Relaxed structures: P63/mmc Co(0001) on R-3m NaN3(01-12)

11 cells of Co(0001) on 3 of NaN3(01-12), with [5-4-10] along [20-2-1]; the film is strained by +2.0% and −1.1% in the plane and −0.4% along its normal. The learned potential PET-MAD placed the film on the substrate, for up to three pairs of terminations. DFT then relaxed up to 6 Å on each side of the interface, with the rest of the substrate held and the rest of the film rigid, and the same atoms of each slab alone.

The interface (Co66N63Na21), relaxed in r2SCAN+rVV10:
150
Lattice="3.5514 5.4821 0 -7.1029 5.4821 0 0 0 43.2" pbc="T T F"
N -1.79 2.361 6.55
N -5.342 7.843 6.55
N -1.79 7.843 6.55
N -5.337 6.714 6.842
N -1.785 6.714 6.842
N 1.766 6.714 6.842
Na -3.562 3.949 6.885
Na -0.01 3.949 6.885
Na -3.562 9.431 6.885
N -5.333 5.574 7.138
N -1.782 5.574 7.138
N 1.77 5.574 7.138
N -3.562 3.57 9.325
N -0.011 3.57 9.325
N -3.562 9.052 9.325
N -0.004 2.465 9.709
Na -5.331 5.209 9.661
Na -1.78 5.209 9.661
Na 1.772 5.209 9.661
N -3.556 7.947 9.709
N -0.004 7.947 9.709
N 0.003 1.359 10.097
N -3.549 6.841 10.097
N 0.003 6.841 10.097
N -5.327 4.715 12.101
N -1.776 4.715 12.101
N 1.776 4.715 12.101
Na 0 0.881 12.543
N -1.776 3.622 12.543
N 1.776 3.622 12.543
Na -3.551 6.363 12.543
Na 0 6.363 12.543
N -1.776 9.104 12.543
N -1.776 2.528 12.983
N -5.327 8.01 12.983
N -1.776 8.01 12.983
N 0 0.383 14.954
N -3.551 5.865 14.954
N 0 5.865 14.954
Na -1.776 2.031 15.395
N -3.551 4.772 15.395
N 0 4.772 15.395
Na -5.327 7.513 15.395
Na -1.776 7.513 15.395
N -3.551 10.254 15.395
N -3.551 3.679 15.836
N 0 3.679 15.836
N -3.551 9.161 15.836
N -1.776 1.534 17.806
N -5.327 7.016 17.806
N -1.776 7.016 17.806
Na -3.551 3.181 18.247
Na 0 3.181 18.247
N -5.327 5.922 18.247
N -1.776 5.922 18.247
N 1.776 5.922 18.247
Na -3.551 8.664 18.247
N -5.327 4.829 18.688
N -1.776 4.829 18.688
N 1.776 4.829 18.688
N 0.005 2.68 20.641
N -0.013 8.126 20.645
N -3.547 8.152 20.643
N 0.006 1.608 21.116
Na -1.785 4.307 21.101
Na 1.785 4.348 21.083
Na -5.312 4.357 21.076
N -3.522 7.086 21.128
N -0.015 7.055 21.124
N 0.009 0.534 21.59
N -3.499 6.016 21.613
N -0.015 5.982 21.599
N -1.825 3.607 23.434
N 1.793 3.73 23.403
N -1.774 9.258 23.382
N -1.836 2.55 23.939
N -5.279 8.148 23.888
N -1.644 8.222 23.909
Na -0.01 5.313 23.971
Na -3.49 5.418 23.987
Na -3.523 10.88 23.975
N -5.249 7.107 24.442
N -1.833 1.512 24.5
N -1.518 7.212 24.508
Co 1.335 6.684 26.593
Co -5.173 7.139 26.591
Co -1 7.625 26.639
Co -0.313 2.695 26.826
Co -2.609 3.712 26.816
Co 1.611 4.195 26.803
Co -4.856 4.652 26.81
Co -0.641 5.144 26.848
Co -2.907 6.16 26.826
Co -3.253 8.683 26.823
Co 0.007 0.172 26.869
Co -0.134 6.543 28.641
Co 0.525 1.535 28.696
Co -1.763 2.501 28.667
Co -4.028 3.502 28.689
Co 0.175 4.019 28.736
Co -2.092 5.015 28.743
Co 2.085 5.538 28.695
Co -4.359 6.034 28.675
Co -2.381 7.51 28.684
Co -4.676 8.479 28.676
Co -2.736 9.991 28.746
Co 0.01 0.208 30.743
Co -0.316 2.698 30.743
Co -2.565 3.69 30.741
Co 1.639 4.188 30.737
Co -4.82 4.689 30.738
Co -0.628 5.198 30.743
Co -2.9 6.188 30.742
Co 1.3 6.682 30.746
Co -0.957 7.676 30.744
Co -3.217 8.672 30.745
Co -5.156 7.181 30.753
Co 0.515 1.533 32.705
Co -1.745 2.529 32.705
Co -4.005 3.526 32.705
Co 0.192 4.025 32.705
Co -2.068 5.021 32.705
Co 2.13 5.52 32.705
Co -4.328 6.018 32.705
Co -0.13 6.516 32.705
Co -2.39 7.513 32.705
Co -4.651 8.51 32.705
Co -2.713 10.005 32.705
Co -0.023 0.204 34.697
Co -0.346 2.696 34.697
Co -2.606 3.692 34.697
Co 1.592 4.191 34.697
Co -4.866 4.689 34.697
Co -0.668 5.187 34.697
Co -2.929 6.184 34.697
Co 1.269 6.682 34.697
Co -5.189 7.181 34.697
Co -0.991 7.679 34.697
Co -3.251 8.676 34.697
Co 0.515 1.533 36.689
Co -1.745 2.529 36.689
Co -4.005 3.526 36.689
Co 0.192 4.025 36.689
Co -2.068 5.021 36.689
Co 2.13 5.52 36.689
Co -4.328 6.018 36.689
Co -0.13 6.516 36.689
Co -2.39 7.513 36.689
Co -4.651 8.51 36.689
Co -2.713 10.005 36.689

The strained slab of P63/mmc Co(0001) alone (Co66), relaxed in r2SCAN+rVV10:
66
Lattice="3.5514 5.4821 0 -7.1029 5.4821 0 0 0 23.04" pbc="T T F"
Co 0 0.206 6.578
Co -0.323 2.698 6.578
Co -2.583 3.695 6.578
Co 1.614 4.193 6.578
Co -4.843 4.692 6.578
Co -0.646 5.19 6.578
Co -2.906 6.187 6.578
Co 1.291 6.685 6.578
Co -5.166 7.184 6.578
Co -0.969 7.682 6.578
Co -3.229 8.679 6.578
Co 0.503 1.537 8.497
Co -1.757 2.534 8.497
Co -4.017 3.53 8.497
Co 0.18 4.029 8.497
Co -2.08 5.026 8.497
Co 2.117 5.524 8.497
Co -4.34 6.022 8.497
Co -0.143 6.521 8.497
Co -2.403 7.517 8.497
Co -4.663 8.514 8.497
Co -2.726 10.009 8.497
Co 0.018 0.211 10.553
Co -0.305 2.703 10.553
Co -2.565 3.7 10.553
Co 1.633 4.198 10.553
Co -4.825 4.697 10.553
Co -0.627 5.195 10.553
Co -2.887 6.192 10.553
Co 1.31 6.69 10.553
Co -5.147 7.189 10.553
Co -0.95 7.687 10.553
Co -3.21 8.684 10.553
Co 0.523 1.537 12.516
Co -1.737 2.533 12.516
Co -3.997 3.53 12.516
Co 0.2 4.029 12.516
Co -2.06 5.025 12.516
Co 2.138 5.524 12.516
Co -4.32 6.022 12.516
Co -0.123 6.52 12.516
Co -2.383 7.517 12.516
Co -4.643 8.514 12.516
Co -2.705 10.009 12.516
Co -0.015 0.208 14.508
Co -0.338 2.7 14.508
Co -2.598 3.696 14.508
Co 1.599 4.195 14.508
Co -4.858 4.693 14.508
Co -0.661 5.191 14.508
Co -2.921 6.188 14.508
Co 1.277 6.686 14.508
Co -5.181 7.185 14.508
Co -0.984 7.683 14.508
Co -3.244 8.68 14.508
Co 0.523 1.537 16.501
Co -1.737 2.533 16.501
Co -3.997 3.53 16.501
Co 0.2 4.029 16.501
Co -2.06 5.025 16.501
Co 2.138 5.524 16.501
Co -4.32 6.022 16.501
Co -0.123 6.52 16.501
Co -2.383 7.517 16.501
Co -4.643 8.514 16.501
Co -2.705 10.009 16.501
